Relaxed structures from a DFT study of P substituting for Al at the metastable form of the coincidence interface of RuAl(110) with O-terminated α-quartz SiO2(0001)

They can include metastable forms and reference structures, such as a clean host or a free molecule. Learned potentials proposed many of the starting structures, and made any amorphous part.

A slab (Al65O72PRu66Si30, net moment 7.3 μB), relaxed in r2SCAN with the first 38 atoms held:
234
Lattice="0 8.4365 0 -14.9137 0 0 0 0 36.83" pbc="T T F"
Si -7.109 1.477 15.143
Si -12.149 1.539 15.18
Si -4.589 5.694 15.153
Si -9.642 5.775 15.157
Si -14.53 5.957 15.245
Si -2.191 1.655 15.305
O -5.841 2.028 15.995
O -3.254 6.054 16.011
O -13.243 0.809 16.136
O -10.845 1.827 16.102
O -10.687 4.999 16.139
O -5.65 5.104 16.231
O -13.221 6.101 16.18
O -8.434 6.204 16.172
O -8.008 0.705 16.287
O -0.905 1.721 16.315
O -3.345 1.263 16.419
O -0.666 5.483 16.441
Al -2.251 5.518 17.443
Al -5.066 1.272 17.483
Al -14.29 1.354 17.501
Ru -9.938 3.483 17.603
Ru -6.444 3.463 17.618
Al -10.987 1.09 17.748
Al -8.128 5.328 17.744
Al -11.145 5.762 17.732
Ru -9.379 7.643 17.661
Ru -12.75 7.711 17.687
Ru -3.587 7.673 17.713
Al -8.199 1.656 17.82
Ru -0.695 3.489 17.815
Al -14.022 5.457 17.786
Ru -6.732 7.784 17.778
Al -2.129 1.328 17.915
Ru -3.637 3.45 17.902
Al -5.231 5.747 17.865
Ru -0.716 7.587 17.907
Ru -12.616 3.34 17.99
O -3.819 2.893 6.538
O -10.694 7.762 6.498
O -8.727 2.833 6.586
O -1.263 7.031 6.572
O -6.332 7.065 6.594
O -13.499 3.028 6.667
O -9.625 2.01 7.647
O -4.757 2.114 7.596
O -12.023 5.123 7.558
O -2.283 6.341 7.616
O -7.226 6.279 7.686
O -12.545 6.458 7.764
Si -13.148 3.913 7.929
Si -11.3 7.562 7.98
Si -8.735 3.277 8.14
Si -3.82 3.35 8.088
Si -6.302 7.538 8.138
Si -1.307 7.547 8.104
O -1.893 0.546 8.483
O -12.091 0.376 8.632
O -4.467 4.713 8.588
O -6.96 0.453 8.653
O -9.457 4.583 8.675
O -14.401 4.664 8.664
O -12.456 2.996 9.1
O -7.484 2.983 9.123
O -2.606 3 9.089
O -10.187 7.08 9.073
O -5.051 7.221 9.111
O -0.146 7.214 9.166
Si -12.056 1.57 9.705
Si -2.029 1.614 9.683
Si -4.546 5.823 9.748
Si -6.996 1.594 9.786
Si -14.494 5.813 9.768
Si -9.588 5.758 9.76
O -10.559 1.693 10.327
O -0.613 1.909 10.381
O -8.132 6.03 10.434
O -5.542 1.826 10.46
O -13.071 6.059 10.486
O -3.116 6.084 10.457
O -3.045 1.029 10.809
O -8.037 1.14 10.941
O -13.061 1.202 10.946
O -5.603 5.308 10.861
O -0.609 5.37 10.947
O -10.579 5.282 10.957
Si -9.538 1.323 11.505
Si -4.47 1.254 11.524
Si -7.059 5.505 11.522
Si -14.527 1.447 11.556
Si -12.029 5.563 11.597
Si -2.059 5.599 11.579
O -4.972 8.287 12.148
O -7.487 4.096 12.197
O -2.526 4.18 12.2
O -9.947 8.376 12.236
O -0.191 0.101 12.256
O -12.521 4.22 12.349
O -9.567 2.528 12.594
O -4.3 2.311 12.747
O -14.513 2.572 12.729
O -6.952 6.622 12.693
O -11.964 6.729 12.716
O -1.999 6.705 12.776
Si -8.537 3.542 13.297
Si -3.447 3.536 13.341
Si -5.947 7.715 13.302
Si -10.984 7.831 13.339
Si -13.544 3.641 13.443
Si -1.097 7.883 13.409
O -6.798 0.495 13.923
O -11.862 0.621 13.899
O -4.43 4.652 13.943
O -9.294 4.821 13.919
O -14.431 4.824 14.111
O -2.047 0.527 14.164
O -7.826 2.78 14.526
O -5.09 7.087 14.511
O -2.516 3.05 14.593
O -10.201 7.172 14.586
O -0.129 7.316 14.581
O -12.75 2.947 14.667
Ru -6.612 1.349 19.707
Ru -12.63 1.456 19.655
Ru -3.615 5.542 19.721
Ru -9.618 5.592 19.74
Ru -0.727 5.643 19.75
Ru -0.626 1.336 19.804
Ru -9.633 1.362 19.78
Ru -3.713 1.394 19.791
Al -8.132 3.477 19.763
Ru -12.595 5.54 19.767
Ru -6.673 5.601 19.783
Al -11.117 7.685 19.751
Al -5.126 7.686 19.806
Al -14.216 3.524 19.939
Al -10.999 3.503 19.914
Al -5.219 3.502 19.858
Al -2.124 3.452 19.902
Al -14.035 7.694 19.859
Al -8.154 7.7 19.857
Al -2.236 7.739 19.888
Al -8.108 1.35 21.873
Al -14.083 1.369 21.928
Al -11.139 1.381 21.882
Al -5.171 1.377 21.917
Al -2.174 1.359 21.905
Ru -12.608 3.485 21.933
Ru -9.585 3.468 21.938
Ru -6.666 3.485 21.918
Ru -3.664 3.472 21.938
Al -14.119 5.593 21.901
Al -11.098 5.579 21.896
Al -8.153 5.608 21.896
Al -5.128 5.578 21.877
Al -2.18 5.594 21.929
Ru -12.59 7.694 21.895
Ru -9.648 7.706 21.901
Ru -6.628 7.69 21.915
Ru -3.677 7.696 21.931
Ru -0.671 7.697 21.933
Ru -0.697 3.476 21.987
Ru -12.604 1.371 24.013
Ru -9.628 1.383 23.997
Ru -6.645 1.377 24.019
Ru -3.653 1.367 24.031
Ru -0.692 1.374 24.037
Al -11.12 3.484 24.035
Al -5.142 3.472 24.038
Ru -12.618 5.586 24
Ru -9.618 5.58 24.012
Ru -6.631 5.577 24.003
Ru -3.668 5.59 24.034
Ru -0.682 5.582 24.04
Al -14.098 7.7 24.035
Al -11.131 7.695 24.012
Al -8.145 7.698 23.996
Al -5.143 7.701 24.027
Al -2.165 7.691 24.042
Al -14.089 3.475 24.071
Al -8.126 3.481 24.063
Al -2.191 3.481 24.088
Al -14.112 1.367 26.109
Al -11.12 1.385 26.085
Al -8.136 1.36 26.078
Al -5.146 1.373 26.123
Al -14.105 5.589 26.125
Al -11.117 5.58 26.058
Al -8.094 5.6 26.096
Al -5.175 5.579 26.126
Ru -12.615 7.694 26.142
Ru -9.659 7.695 26.108
Ru -6.628 7.699 26.094
Ru -3.656 7.698 26.142
Al -2.177 1.372 26.174
Ru -12.585 3.487 26.174
Ru -9.573 3.491 26.212
Ru -6.666 3.47 26.192
Ru -3.685 3.473 26.182
Ru -0.682 3.484 26.186
Al -2.181 5.579 26.172
Ru -0.686 7.681 26.165
Al -8.164 7.735 28.037
Ru -9.663 1.355 28.224
Ru -6.661 1.363 28.231
Al -14.103 3.44 28.207
Al -2.158 3.487 28.213
Ru -9.674 5.638 28.205
Al -14.077 7.724 28.189
Al -5.129 7.661 28.178
Al -2.201 7.679 28.193
Ru -12.583 1.394 28.258
Al -11.002 3.492 28.294
Al -5.237 3.494 28.297
Ru -12.583 5.586 28.266
Ru -6.679 5.643 28.328
Ru -3.719 5.555 28.279
Al -11.214 7.713 28.251
Ru -0.66 1.332 28.363
Ru -3.717 1.392 28.368
Ru -8.083 3.498 28.422
Ru -0.598 5.596 28.455
P -13.925 5.183 30.073
Al -5.264 0.937 30.235
Al -2.185 1.353 30.179
Al -8.196 1.569 30.227
Al -2.333 5.592 30.164
Ru -6.994 7.575 30.155
Ru -9.52 7.736 30.229
Ru -11.113 1.244 30.29
Al -14.007 1.601 30.277
Ru -12.447 3.509 30.306
Al -8.326 5.257 30.294
Ru -10.985 5.754 30.298
